Relaxed crystal structures

NbRe (Cmmm), relaxed in r2SCAN:
{"group": "Cmmm", "cell": {"a": 3.176, "b": 4.52, "c": 4.494}, "sites": [["Nb", "2a", 0, 0, 0], ["Re", "2c", 0.5, 0, 0.5]]}

NbRe (Cmmm), relaxed in PBEsol:
{"group": "Cmmm", "cell": {"a": 3.155, "b": 4.493, "c": 4.469}, "sites": [["Nb", "2a", 0, 0, 0], ["Re", "2c", 0.5, 0, 0.5]]}
